Relaxed structures from a DFT study of an N vacancy near the interface of Si4O5N2 on Si(001)

They can include metastable forms and reference structures, such as a clean host or a free molecule. Learned potentials proposed many of the starting structures, and made any amorphous part.

A periodic cell (H6N21O54Si154, charge -1), relaxed in r2SCAN:
235
Lattice="11.5491 0 0 0 11.5491 0 -0.5436 -0.5228 28.8671" pbc="T T T"
O 10.916 7.282 0.129
O 3.318 11.343 0.314
O 0.415 11.371 0.291
Si 9.306 3.84 0.545
Si 10.319 11.417 0.499
O 5.17 6.042 0.588
Si 4.588 7.55 0.65
Si 4.961 11.262 0.615
Si 2.196 3.582 0.663
Si 5.197 3.303 0.822
Si 9.48 7.454 0.982
Si 2.29 7.609 1.01
Si 1.863 11.374 1.116
Si 9.584 1.8 1.8
O 5.575 8.092 1.829
Si 5.495 5.255 2.034
Si 1.812 5.553 2.027
Si 9.582 9.583 1.956
Si 5.506 1.473 2.121
Si 1.859 1.847 2.234
Si 9.406 5.525 2.207
Si 5.559 9.684 2.278
Si 1.845 9.447 2.376
Si 7.608 1.748 3.249
Si 11.375 1.884 3.407
Si 7.421 5.629 3.405
Si 11.424 5.59 3.426
Si 7.645 9.676 3.38
Si 3.677 5.591 3.504
Si 11.367 9.479 3.513
Si 3.726 1.751 3.625
Si 3.719 9.598 3.735
Si 7.532 3.679 4.723
Si 7.534 7.638 4.699
Si 11.396 -0.073 4.781
Si 7.621 -0.036 4.804
Si 11.39 7.53 4.819
Si 3.736 3.716 4.909
Si 11.411 3.732 4.853
Si 3.736 7.547 4.874
Si 3.68 -0.069 5.05
Si 9.442 7.574 6.14
Si 5.704 -0.078 6.211
Si 9.512 -0.067 6.189
Si 1.783 3.719 6.229
Si 5.686 3.713 6.207
Si 9.449 3.738 6.156
Si 1.778 7.577 6.192
Si 5.68 7.601 6.186
Si 1.706 -0.076 6.252
Si 5.697 5.668 7.547
Si 9.459 5.667 7.536
Si 1.766 9.524 7.547
Si 9.488 9.525 7.514
Si 1.77 1.822 7.61
Si 5.682 1.812 7.585
Si 9.498 1.836 7.566
Si 1.792 5.666 7.572
Si 5.674 9.538 7.55
Si 3.737 1.809 8.907
Si 7.588 1.812 8.947
Si -0.149 5.679 8.915
Si 3.748 5.684 8.908
Si -0.142 9.541 8.904
Si 7.588 9.547 8.923
Si 3.719 9.576 8.883
Si -0.14 1.829 8.955
Si 7.579 5.679 8.951
Si 3.749 7.659 10.232
Si -0.124 -0.103 10.317
Si 3.74 -0.076 10.309
Si 7.587 -0.096 10.337
Si -0.125 3.749 10.289
Si 3.746 3.725 10.253
Si 7.577 3.735 10.284
Si -0.126 7.636 10.258
Si 7.59 7.633 10.283
Si 1.83 3.722 11.62
Si 5.651 3.734 11.637
Si 9.497 3.713 11.626
Si 1.827 7.653 11.59
Si 5.651 7.71 11.624
Si 9.522 7.678 11.631
Si 1.821 -0.067 11.686
Si 5.648 -0.082 11.709
Si 9.519 -0.105 11.706
Si 9.548 5.689 12.847
Si 1.881 5.69 12.877
Si 5.635 5.731 12.864
Si 1.865 9.543 13.025
Si 9.506 1.831 13.065
Si 1.782 1.854 13.096
Si 5.67 1.852 13.084
Si 9.448 9.549 13.105
Si 5.726 9.573 13.12
Si -0.058 5.615 14.15
Si 7.6 5.811 14.091
Si 3.765 5.716 14.293
Si -0.083 9.557 14.34
Si -0.166 1.862 14.504
Si 3.732 1.86 14.45
Si 7.612 1.869 14.467
Si 3.769 9.489 14.463
Si 7.588 9.826 14.598
Si 7.623 3.986 15.503
Si 0.016 7.517 15.463
Si 7.6 7.668 15.517
Si -0.194 -0.141 15.803
Si 3.706 -0.104 15.773
Si -0.089 3.897 15.788
Si 3.734 3.855 15.75
Si 3.813 7.527 15.845
Si 7.602 0.46 16.428
Si 9.598 7.129 16.594
Si 5.757 4.478 16.785
Si 9.469 4.717 16.764
Si 5.868 6.837 16.883
Si 1.772 6.92 16.903
Si 1.745 0.182 17.029
H 1.792 1.677 17.107
Si 1.848 4.421 17.088
Si 5.44 -0.086 17.349
O 7.641 1.938 17.406
Si 9.665 -0.114 17.487
O 1.359 7.823 18.22
O 5.205 10.055 18.228
O 6.069 3.899 18.326
N 9.682 7.415 18.337
O 9.622 10.062 18.381
N 5.294 1.287 18.484
Si 6.626 2.39 18.55
O 6.264 6.957 18.477
O 10.133 1.056 18.576
O 1.974 3.688 18.574
Si 9.627 5.76 18.838
Si 9.402 8.779 19.345
Si 1.765 -0.131 19.369
O 11.096 5.354 19.433
Si 4.347 9.854 19.614
Si 1.748 8.309 19.701
O 3.361 8.565 19.66
N 3.433 -0.231 19.776
Si 7.125 7.012 19.843
Si 4.361 1.215 19.893
N 0.966 1.426 19.949
O 7.283 2.229 20.023
Si 1.843 2.986 20.044
N 7.803 8.612 19.954
N 1.097 9.914 20.03
Si 10.792 1.247 20.053
N 8.433 5.837 20.078
N 3.372 2.463 20.655
O 1.287 7.033 20.674
O 10.344 8.899 20.729
O 7.49 -0.339 20.753
Si 0.375 5.638 20.793
O 5.406 9.612 20.811
O 10.532 -0.093 20.927
O 10.082 2.433 20.912
H 6.133 6.811 20.902
O 1.248 4.235 20.993
Si 7.016 9.686 21.015
Si 6.958 1.139 21.198
Si -0.171 10.103 21.166
N 5.281 1.102 21.403
Si 8.958 5.587 21.686
N 10.686 5.817 22.007
H 2.836 0.5 22.197
Si 3.809 1.591 22.153
O 8.559 4.111 22.218
Si 9.176 2.624 22.259
O 7.914 1.612 22.417
O 8.063 6.642 22.535
O 7.343 9.229 22.555
O 0.509 10.301 22.652
O 5.623 7.428 23.35
Si 7.219 7.789 23.285
O 10.085 2.421 23.573
O 3.889 2.057 23.714
H 1.283 4.782 23.671
Si 10.919 6.135 23.683
O 10.758 7.728 24.028
Si 0.981 10.852 24.133
H 7.048 4.373 24.318
N 0.83 5.452 24.279
O 3.211 8.087 24.325
O 2.479 -0.097 24.412
O 9.627 5.51 24.46
O 0.016 0.523 24.563
Si 4.694 7.513 24.671
Si 10.471 1.645 24.927
N 7.816 7.733 24.896
Si 3.544 1.015 24.956
N 0.855 9.454 25.11
N 7.087 4.938 25.155
Si 8.362 6.071 25.303
Si 10.881 8.726 25.307
O 4.897 0.254 25.42
O 4.585 6.028 25.361
O 9.771 9.894 25.419
Si 2.18 8.485 25.535
O 9.211 0.909 25.632
N 5.364 8.622 25.804
Si 1.333 5.53 25.93
O 11.044 2.744 25.957
Si 7.047 8.824 26.01
N 7.266 10.548 26.013
O 3.014 1.909 26.197
Si 5.715 5.141 26.153
O 1.808 7.052 26.202
Si 8.896 10.995 26.245
O 2.459 4.442 26.355
Si 5.928 -0.083 26.644
O 2.941 9.363 26.65
O 10.868 7.882 26.68
N 5.081 3.67 26.782
N 8.85 6.14 26.929
Si 3.388 3.283 27.016
N -0.009 5.234 26.976
Si 4.444 9.104 27.159
O 6.482 1.301 27.29
Si -0.393 3.593 27.322
O 6.281 6.032 27.401
Si 10.445 6.486 27.395
O 7.447 8.375 27.528
O 9.227 10.974 27.837
Si 6.069 2.756 27.919
Si 7.615 6.792 27.934
N 5.096 10.539 27.868
O 0.716 2.842 28.215
O 4.384 7.894 28.211
O 9.865 3.565 28.259
O 7.419 3.449 28.48
H 1.218 7.325 28.524
N 3.187 3.021 28.737

A periodic cell (H6N21O54Si154, charge -1), relaxed in r2SCAN:
235
Lattice="11.5491 0 0 0 11.5491 0 -0.5436 -0.5228 28.8671" pbc="T T T"
O 10.913 7.291 0.139
O 3.31 11.338 0.315
O 0.406 11.367 0.294
Si 10.311 11.42 0.501
Si 9.304 3.845 0.553
O 5.157 6.039 0.588
Si 4.579 7.55 0.648
Si 4.953 11.262 0.615
Si 2.194 3.575 0.652
Si 5.194 3.299 0.82
Si 9.475 7.457 0.988
Si 2.281 7.608 1.012
Si 1.855 11.37 1.118
Si 9.577 1.8 1.806
O 5.568 8.091 1.826
Si 5.482 5.252 2.034
Si 1.804 5.547 2.023
Si 9.571 9.586 1.96
Si 5.496 1.471 2.125
Si 1.851 1.845 2.233
Si 9.395 5.527 2.214
Si 5.549 9.681 2.28
Si 1.834 9.444 2.38
Si 7.598 1.744 3.255
Si 11.368 1.879 3.413
Si 7.408 5.628 3.409
Si 11.416 5.585 3.429
Si 7.633 9.673 3.385
Si 3.665 5.585 3.507
Si 11.357 9.476 3.518
Si 3.714 1.746 3.63
Si 3.708 9.591 3.739
Si 7.519 3.676 4.728
Si 7.52 7.635 4.705
Si 11.386 -0.079 4.79
Si 7.608 -0.04 4.811
Si 11.379 7.526 4.824
Si 3.722 3.711 4.916
Si 11.399 3.729 4.859
Si 3.721 7.542 4.88
Si 3.666 -0.077 5.057
Si 9.428 7.567 6.145
Si 5.69 -0.085 6.219
Si 9.498 -0.073 6.196
Si 1.769 3.714 6.239
Si 5.672 3.709 6.213
Si 9.436 3.733 6.162
Si 1.763 7.57 6.202
Si 5.666 7.595 6.193
Si 1.693 -0.088 6.266
Si 9.442 5.661 7.544
Si 9.471 9.518 7.522
Si 1.753 1.814 7.618
Si 5.667 1.807 7.591
Si 9.482 1.83 7.572
Si 1.775 5.66 7.586
Si 5.681 5.662 7.556
Si 1.748 9.51 7.568
Si 5.658 9.53 7.56
Si 3.722 1.803 8.913
Si 3.734 5.676 8.921
Si 11.38 5.67 8.929
Si -0.168 9.524 8.924
Si 7.572 9.534 8.934
Si 3.706 9.56 8.899
Si -0.158 1.823 8.964
Si 7.572 1.808 8.954
Si 7.563 5.669 8.961
Si -0.146 -0.11 10.326
Si 3.718 -0.083 10.312
Si 7.567 -0.103 10.34
Si -0.148 3.74 10.302
Si 3.732 3.717 10.262
Si 7.559 3.727 10.298
Si -0.16 7.619 10.286
Si 3.739 7.644 10.257
Si 7.572 7.621 10.298
Si 1.814 3.724 11.623
Si 9.475 3.709 11.645
Si 1.805 7.65 11.6
Si 1.801 -0.065 11.69
Si 5.627 -0.08 11.71
Si 9.493 -0.1 11.715
Si 5.633 3.73 11.651
Si 9.485 7.623 11.673
Si 5.646 7.658 11.655
Si 9.475 5.646 12.926
Si 1.864 5.691 12.883
Si 5.668 5.692 12.929
Si 1.842 9.547 13.03
Si 5.652 1.846 13.095
Si 9.468 1.83 13.086
Si 1.762 1.858 13.097
Si 9.465 9.535 13.09
Si 5.657 9.559 13.096
Si -0.078 5.614 14.148
Si 7.572 5.513 14.264
Si 3.751 5.717 14.291
Si -0.094 9.566 14.362
Si 7.574 1.792 14.505
Si -0.187 1.879 14.502
Si 3.71 1.866 14.451
Si 3.735 9.489 14.48
Si 7.557 9.606 14.527
Si -0.001 7.518 15.462
Si 7.57 7.501 15.52
Si 3.693 3.865 15.743
Si -0.214 -0.112 15.807
Si 3.698 -0.093 15.776
Si -0.099 3.907 15.791
Si 3.79 7.525 15.853
Si 7.601 3.639 15.973
Si 7.574 -0.058 16.08
Si 9.589 7.141 16.601
Si 9.496 4.756 16.788
Si 5.64 4.49 16.887
Si 5.824 6.829 16.925
Si 1.75 6.926 16.911
Si 1.733 0.19 17.023
H 1.791 1.684 17.106
Si 1.824 4.433 17.077
Si 5.484 -0.1 17.305
O 7.689 2.439 17.351
Si 9.61 -0.098 17.46
O 1.352 7.822 18.239
O 5.247 10.05 18.199
N 9.698 7.442 18.337
N 5.405 1.268 18.434
O 9.594 10.092 18.377
O 10.059 1.083 18.548
Si 6.63 2.502 18.544
O 5.825 3.925 18.47
O 6.255 6.982 18.506
O 1.961 3.705 18.561
Si 9.676 5.787 18.848
Si 9.405 8.801 19.341
Si 1.776 -0.12 19.353
O 11.145 5.404 19.45
O 3.382 8.581 19.628
Si 4.372 9.866 19.577
N 3.463 -0.21 19.702
Si 1.771 8.32 19.708
Si 4.405 1.228 19.823
N 0.956 1.437 19.913
Si 7.143 7.018 19.855
Si 10.776 1.262 20.011
O 7.34 2.228 19.978
Si 1.849 2.993 20.023
N 7.815 8.619 19.961
N 1.128 9.93 20.042
N 8.464 5.854 20.08
N 3.385 2.45 20.601
O 7.521 -0.337 20.745
O 1.332 7.052 20.703
O 10.362 8.916 20.714
Si 0.416 5.657 20.815
O 5.416 9.637 20.792
O 10.534 -0.082 20.881
O 10.095 2.448 20.893
H 6.164 6.809 20.924
O 1.277 4.239 20.996
Si 7.025 9.697 21.012
Si 6.991 1.149 21.156
Si -0.161 10.125 21.153
N 5.312 1.12 21.34
Si 8.985 5.603 21.688
N 10.713 5.828 22.018
H 2.883 0.466 22.148
Si 3.835 1.576 22.097
Si 9.193 2.636 22.243
O 8.583 4.126 22.215
O 7.926 1.629 22.389
O 8.088 6.657 22.54
O 7.338 9.238 22.555
O 0.488 10.335 22.65
Si 7.228 7.796 23.284
O 5.633 7.427 23.351
O 10.097 2.417 23.559
O 3.912 2.041 23.663
H 1.276 4.764 23.694
Si 10.931 6.142 23.696
O 10.767 7.732 24.043
Si 0.978 10.87 24.131
H 7.058 4.38 24.321
N 0.841 5.457 24.29
O 3.218 8.09 24.321
O 2.482 -0.083 24.384
O 9.636 5.515 24.465
O 0.024 0.539 24.588
Si 4.7 7.514 24.669
Si 3.554 1.025 24.922
Si 10.467 1.657 24.927
N 7.822 7.741 24.898
N 0.861 9.466 25.103
N 7.095 4.946 25.158
Si 8.37 6.079 25.305
Si 10.887 8.739 25.315
O 4.897 0.26 25.413
O 4.591 6.03 25.36
O 9.776 9.905 25.424
Si 2.184 8.495 25.528
O 9.205 0.917 25.625
N 5.367 8.623 25.805
Si 1.338 5.542 25.94
O 11.018 2.769 25.955
Si 7.049 8.829 26.011
N 7.264 10.553 26.012
O 3.02 1.934 26.152
Si 5.721 5.146 26.155
O 1.808 7.067 26.202
Si 8.894 11.005 26.245
O 2.466 4.46 26.369
Si 5.923 -0.079 26.64
O 2.945 9.375 26.641
O 10.874 7.9 26.693
N 5.086 3.674 26.783
N 8.855 6.152 26.932
Si 3.393 3.287 27.007
N -0.005 5.248 26.985
Si 4.443 9.107 27.158
O 6.478 1.303 27.288
Si -0.397 3.607 27.325
O 6.284 6.036 27.405
Si 10.449 6.501 27.403
O 7.447 8.382 27.53
O 9.222 10.988 27.838
Si 6.071 2.758 27.919
Si 7.617 6.799 27.936
N 5.093 10.542 27.868
O 0.717 2.84 28.2
O 4.375 7.895 28.208
O 9.875 3.583 28.282
O 7.425 3.447 28.476
H 1.212 7.328 28.525
N 3.187 3.006 28.726

A periodic cell (H6N21O54Si154, net moment 1 μB), relaxed in r2SCAN:
235
Lattice="11.5491 0 0 0 11.5491 0 -0.5436 -0.5228 28.8671" pbc="T T T"
O 10.913 7.285 0.136
O 3.313 11.335 0.318
O 0.409 11.363 0.295
Si 10.314 11.415 0.499
Si 9.303 3.84 0.552
O 5.162 6.036 0.589
Si 4.583 7.546 0.648
Si 4.956 11.257 0.613
Si 2.193 3.572 0.655
Si 5.192 3.295 0.819
Si 9.476 7.452 0.984
Si 2.284 7.604 1.01
Si 1.858 11.365 1.118
Si 9.581 1.796 1.806
O 5.567 8.086 1.832
Si 5.486 5.248 2.033
Si 1.807 5.545 2.024
Si 9.576 9.58 1.958
Si 5.499 1.467 2.126
Si 1.854 1.84 2.235
Si 9.399 5.524 2.213
Si 5.553 9.677 2.278
Si 1.839 9.439 2.379
Si 7.602 1.74 3.252
Si 11.373 1.874 3.415
Si 7.412 5.624 3.406
Si 11.42 5.583 3.428
Si 7.638 9.669 3.382
Si 3.669 5.583 3.505
Si 11.362 9.471 3.517
Si 3.718 1.741 3.631
Si 3.712 9.588 3.738
Si 7.525 3.673 4.724
Si 7.526 7.632 4.701
Si 11.394 -0.085 4.792
Si 7.615 -0.044 4.808
Si 11.385 7.522 4.823
Si 3.728 3.709 4.913
Si 11.406 3.726 4.857
Si 3.728 7.539 4.877
Si 3.671 -0.082 5.058
Si 9.434 7.564 6.141
Si 5.698 -0.089 6.216
Si 9.504 -0.078 6.194
Si 1.776 3.712 6.236
Si 5.679 3.706 6.208
Si 9.442 3.731 6.157
Si 1.771 7.567 6.2
Si 5.673 7.592 6.188
Si 1.701 -0.094 6.271
Si 9.451 5.659 7.539
Si 9.479 9.512 7.52
Si 1.763 1.814 7.616
Si 5.675 1.805 7.585
Si 9.491 1.828 7.567
Si 1.784 5.658 7.584
Si 5.689 5.66 7.55
Si 1.759 9.501 7.573
Si 5.668 9.526 7.556
Si 3.733 1.803 8.909
Si 7.581 1.804 8.947
Si -0.162 5.669 8.924
Si 3.745 5.673 8.918
Si -0.162 9.522 8.923
Si 7.58 9.532 8.931
Si 3.723 9.556 8.903
Si -0.15 1.822 8.958
Si 7.571 5.667 8.954
Si -0.134 -0.11 10.319
Si 3.727 -0.082 10.308
Si 7.575 -0.105 10.334
Si -0.134 3.74 10.295
Si 3.743 3.716 10.26
Si 7.568 3.724 10.287
Si -0.147 7.614 10.286
Si 3.754 7.636 10.261
Si 7.581 7.614 10.295
Si 1.824 3.719 11.618
Si 5.649 3.719 11.647
Si 9.484 3.694 11.63
Si 1.817 7.653 11.598
Si 1.811 -0.066 11.685
Si 5.636 -0.078 11.702
Si 9.504 -0.102 11.702
Si 9.488 7.633 11.671
Si 5.667 7.66 11.665
Si 9.537 5.63 12.907
Si 1.885 5.69 12.868
Si 5.654 5.672 12.938
Si 1.85 9.55 13.028
Si 5.653 1.844 13.095
Si 9.494 1.824 13.075
Si 1.772 1.855 13.092
Si 9.477 9.545 13.089
Si 5.657 9.57 13.097
Si -0.038 5.615 14.151
Si 7.612 5.727 14.196
Si 3.746 5.718 14.306
Si -0.085 9.572 14.361
Si 7.594 1.8 14.477
Si -0.172 1.87 14.5
Si 3.713 1.86 14.451
Si 3.738 9.498 14.482
Si 7.561 9.675 14.51
Si 0.015 7.522 15.457
Si 7.581 7.607 15.565
Si 3.692 3.855 15.742
Si -0.21 -0.115 15.812
Si 3.694 -0.09 15.784
Si -0.076 3.901 15.781
Si 3.787 7.536 15.853
Si 7.575 -0.026 16.095
Si 7.642 3.535 16.078
Si 9.604 7.171 16.606
Si 9.512 4.779 16.74
Si 5.65 4.504 16.853
Si 5.824 6.849 16.917
Si 1.754 6.928 16.92
Si 1.731 0.19 17.033
H 1.788 1.685 17.107
Si 1.833 4.434 17.092
Si 5.472 -0.087 17.316
O 7.683 2.421 17.401
Si 9.616 -0.101 17.466
O 1.342 7.833 18.23
O 5.246 10.06 18.202
N 9.702 7.443 18.338
N 5.383 1.284 18.445
O 5.842 3.955 18.441
O 9.583 10.083 18.369
O 6.261 6.969 18.493
O 10.053 1.081 18.55
Si 6.596 2.512 18.584
O 1.964 3.695 18.564
Si 9.661 5.79 18.846
Si 1.766 -0.125 19.363
O 11.126 5.382 19.435
Si 9.399 8.801 19.35
O 3.374 8.576 19.617
Si 4.364 9.861 19.581
N 3.454 -0.217 19.705
Si 1.762 8.318 19.707
Si 4.388 1.22 19.844
N 0.948 1.431 19.915
Si 7.133 7.013 19.858
Si 10.768 1.257 20.02
O 7.31 2.243 20.006
Si 1.841 2.985 20.031
N 7.805 8.615 19.957
N 1.118 9.925 20.043
N 8.452 5.844 20.07
N 3.376 2.447 20.611
O 7.504 -0.335 20.737
O 1.316 7.04 20.682
O 10.354 8.913 20.716
Si 0.398 5.647 20.806
O 5.409 9.627 20.79
O 10.524 -0.091 20.878
O 10.08 2.441 20.895
H 6.141 6.8 20.911
O 1.26 4.232 20.988
Si 7.018 9.695 21.015
Si 6.976 1.144 21.178
Si -0.167 10.12 21.163
N 5.297 1.109 21.354
Si 8.974 5.597 21.689
N 10.701 5.824 22.008
Si 3.821 1.574 22.116
H 2.862 0.469 22.154
O 8.568 4.12 22.208
Si 9.185 2.632 22.253
O 7.92 1.619 22.401
O 8.073 6.662 22.517
O 7.336 9.238 22.552
O 0.488 10.333 22.65
O 5.628 7.429 23.346
Si 7.222 7.795 23.286
O 10.094 2.418 23.562
O 3.902 2.039 23.675
H 1.244 4.73 23.701
Si 10.925 6.138 23.691
O 10.766 7.729 24.036
Si 0.977 10.865 24.137
H 7.051 4.371 24.321
N 0.833 5.449 24.283
O 3.215 8.088 24.319
O 2.481 -0.089 24.388
O 9.622 5.512 24.447
O 0.021 0.536 24.582
Si 4.696 7.511 24.668
Si 3.55 1.017 24.935
Si 10.466 1.653 24.931
N 7.82 7.735 24.894
N 0.858 9.461 25.103
N 7.089 4.94 25.156
Si 8.364 6.072 25.304
Si 10.884 8.733 25.313
O 4.897 0.255 25.414
O 4.588 6.027 25.357
O 9.774 9.9 25.42
Si 2.182 8.49 25.528
O 9.203 0.913 25.625
N 5.365 8.618 25.804
Si 1.334 5.535 25.936
O 11.02 2.763 25.956
Si 7.048 8.824 26.011
N 7.264 10.548 26.012
O 3.016 1.924 26.165
Si 5.715 5.141 26.154
O 1.804 7.059 26.195
Si 8.893 10.999 26.244
O 2.461 4.45 26.363
Si 5.925 -0.083 26.642
O 2.943 9.367 26.643
O 10.87 7.891 26.688
N 5.083 3.669 26.783
N 8.854 6.143 26.929
Si 3.39 3.282 27.009
N -0.007 5.241 26.983
Si 4.442 9.102 27.157
O 6.479 1.299 27.289
Si -0.398 3.601 27.327
O 6.281 6.031 27.402
Si 10.447 6.494 27.4
O 7.448 8.375 27.528
O 9.224 10.982 27.837
Si 6.069 2.753 27.918
Si 7.616 6.792 27.933
N 5.093 10.538 27.867
O 0.712 2.836 28.207
O 4.378 7.893 28.212
O 9.869 3.578 28.278
O 7.419 3.444 28.484
H 1.212 7.324 28.524
N 3.184 3.006 28.73

A periodic cell (H6N21O54Si154, net moment 1 μB), relaxed in r2SCAN:
235
Lattice="11.5491 0 0 0 11.5491 0 -0.5436 -0.5228 28.8671" pbc="T T T"
O 10.91 7.276 0.13
O 3.307 11.334 0.316
O 0.403 11.362 0.297
Si 10.307 11.414 0.496
Si 9.299 3.836 0.552
O 5.159 6.032 0.593
Si 4.95 11.254 0.613
Si 2.196 3.569 0.66
Si 4.579 7.542 0.652
Si 5.191 3.291 0.818
Si 9.472 7.445 0.98
Si 2.278 7.601 1.008
Si 1.853 11.364 1.118
Si 9.568 1.792 1.806
O 5.551 8.08 1.845
Si 5.479 5.243 2.037
Si 1.801 5.543 2.025
Si 9.564 9.576 1.954
Si 5.49 1.464 2.126
Si 1.847 1.838 2.237
Si 9.39 5.519 2.213
Si 5.54 9.675 2.283
Si 1.829 9.436 2.377
Si 7.589 1.736 3.258
Si 11.36 1.875 3.411
Si 7.403 5.621 3.411
Si 11.41 5.58 3.428
Si 7.627 9.666 3.385
Si 3.659 5.581 3.509
Si 11.349 9.47 3.514
Si 3.708 1.741 3.632
Si 3.698 9.588 3.741
Si 7.509 3.67 4.731
Si 7.509 7.629 4.707
Si 11.373 -0.083 4.786
Si 7.594 -0.049 4.815
Si 11.368 7.521 4.822
Si 3.711 3.707 4.916
Si 11.389 3.724 4.858
Si 3.71 7.537 4.881
Si 3.653 -0.08 5.057
Si 9.418 7.563 6.144
Si 5.672 -0.094 6.225
Si 9.487 -0.079 6.195
Si 1.757 3.711 6.238
Si 5.658 3.703 6.215
Si 9.425 3.728 6.163
Si 1.75 7.567 6.201
Si 5.652 7.588 6.195
Si 1.679 -0.086 6.261
Si 9.431 5.658 7.545
Si 9.457 9.513 7.521
Si 1.737 1.813 7.619
Si 5.645 1.802 7.595
Si 9.468 1.825 7.573
Si 1.76 5.656 7.586
Si 5.663 5.656 7.558
Si 1.729 9.513 7.558
Si 5.632 9.52 7.567
Si 3.7 1.801 8.922
Si 3.715 5.668 8.926
Si 11.367 5.667 8.932
Si 7.553 9.534 8.928
Si 11.37 9.53 8.919
Si 3.672 9.552 8.905
Si 7.553 1.801 8.951
Si 11.376 1.82 8.965
Si 7.548 5.666 8.957
Si -0.162 -0.11 10.33
Si 3.691 -0.09 10.317
Si 7.546 -0.108 10.339
Si -0.163 3.735 10.306
Si 3.703 3.715 10.277
Si 7.539 3.722 10.289
Si -0.159 7.626 10.278
Si 3.686 7.633 10.265
Si 7.549 7.62 10.288
Si 1.783 3.706 11.648
Si 5.618 3.724 11.648
Si 9.451 3.69 11.637
Si 5.607 7.694 11.628
Si 9.479 7.652 11.637
Si 1.779 -0.082 11.703
Si 5.605 -0.078 11.707
Si 9.472 -0.093 11.713
Si 1.768 7.608 11.652
Si 5.562 5.724 12.872
Si 9.494 5.664 12.857
Si 1.769 5.638 12.966
Si 1.841 9.531 13.048
Si 1.738 1.835 13.114
Si 5.624 1.841 13.097
Si 9.454 1.825 13.101
Si 9.463 9.541 13.084
Si 5.636 9.574 13.108
Si 7.54 5.803 14.073
Si -0.203 5.513 14.263
Si 3.705 5.708 14.315
Si -0.103 9.518 14.358
Si -0.205 1.829 14.525
Si 7.547 1.844 14.51
Si 3.69 1.86 14.46
Si 3.731 9.506 14.516
Si 7.561 9.671 14.521
Si 7.468 3.998 15.481
Si -0.025 7.469 15.476
Si 7.543 7.587 15.587
Si -0.183 -0.177 15.81
Si 3.738 -0.068 15.82
Si 3.627 3.849 15.764
Si 11.245 3.775 15.936
Si 3.76 7.521 15.862
Si 7.627 -0.002 16.094
Si 9.576 7.303 16.643
Si 5.625 4.471 16.842
Si 5.784 6.824 16.944
Si 1.724 6.906 16.921
Si 1.75 0.185 17.034
H 1.75 1.682 17.085
Si 9.105 4.028 17.131
Si 1.724 4.399 17.089
Si 5.569 -0.045 17.326
Si 9.681 -0.141 17.481
O 8.247 2.701 17.831
O 1.337 7.875 18.198
O 5.339 10.089 18.196
O 6.002 3.952 18.394
N 9.673 7.409 18.365
O 9.582 10.039 18.376
N 5.615 1.323 18.466
O 6.242 6.986 18.512
O 10.181 1.004 18.571
O 1.984 3.684 18.556
Si 6.848 2.584 18.66
Si 9.587 5.733 18.808
Si 1.827 -0.097 19.364
O 11.074 5.346 19.393
Si 9.408 8.778 19.387
Si 4.415 9.891 19.545
N 3.539 -0.157 19.633
O 3.404 8.614 19.558
Si 1.79 8.337 19.673
Si 4.506 1.271 19.823
Si 7.115 7.016 19.878
N 1.006 1.436 19.953
Si 1.886 2.994 20.028
N 7.818 8.608 19.995
Si 10.83 1.237 20.058
N 8.416 5.828 20.075
N 1.178 9.947 20.05
O 7.326 2.323 20.177
N 3.443 2.475 20.588
O 1.317 7.035 20.615
O 10.406 8.905 20.714
O 7.534 -0.324 20.778
Si 0.381 5.647 20.751
O 5.424 9.642 20.783
O 10.573 -0.1 20.927
O 10.099 2.417 20.903
H 6.12 6.816 20.93
O 1.268 4.247 20.955
Si 7.029 9.705 21.037
Si -0.113 10.109 21.172
Si 7.004 1.144 21.265
N 5.323 1.094 21.381
Si 8.972 5.589 21.683
N 10.704 5.833 21.979
H 2.844 0.488 22.108
Si 3.832 1.569 22.095
O 8.596 4.107 22.215
Si 9.216 2.62 22.273
O 7.966 1.592 22.487
O 8.072 6.655 22.514
O 7.331 9.238 22.573
O 0.538 10.294 22.66
O 5.629 7.419 23.348
Si 7.222 7.786 23.29
O 10.151 2.427 23.566
O 3.902 2.025 23.659
H 1.271 4.755 23.677
Si 10.932 6.141 23.669
O 10.774 7.731 24.018
Si 1.002 10.845 24.145
H 7.054 4.361 24.315
N 0.834 5.447 24.272
O 3.217 8.077 24.325
O 2.505 -0.109 24.382
O 9.63 5.517 24.432
O 0.041 0.516 24.576
Si 4.699 7.502 24.672
Si 3.563 1.008 24.927
Si 10.492 1.638 24.93
N 7.824 7.726 24.894
N 7.094 4.93 25.149
N 0.866 9.448 25.118
Si 8.37 6.062 25.297
Si 10.889 8.723 25.307
O 4.913 0.254 25.409
O 4.591 6.016 25.356
O 9.778 9.889 25.417
Si 2.187 8.472 25.538
O 9.217 0.901 25.606
N 5.371 8.61 25.805
Si 1.332 5.52 25.928
O 11.039 2.738 25.969
Si 7.054 8.817 26.011
N 7.27 10.54 26.012
Si 5.72 5.13 26.149
O 3.023 1.911 26.157
O 1.81 7.04 26.201
Si 8.9 10.993 26.237
O 2.459 4.433 26.35
Si 5.932 -0.09 26.643
O 10.87 7.871 26.675
O 2.948 9.349 26.653
N 5.084 3.659 26.779
N 8.855 6.127 26.923
Si 3.39 3.271 27.003
N -0.007 5.226 26.978
Si 4.451 9.093 27.161
O 6.486 1.292 27.292
Si -0.396 3.588 27.332
O 6.283 6.02 27.398
Si 10.447 6.479 27.396
O 7.455 8.364 27.526
O 9.227 10.985 27.83
Si 6.07 2.746 27.918
Si 7.618 6.779 27.928
N 5.094 10.533 27.868
O 0.711 2.827 28.218
O 4.394 7.886 28.218
O 9.868 3.568 28.279
O 7.418 3.444 28.48
H 1.205 7.319 28.522
N 3.184 3.002 28.726
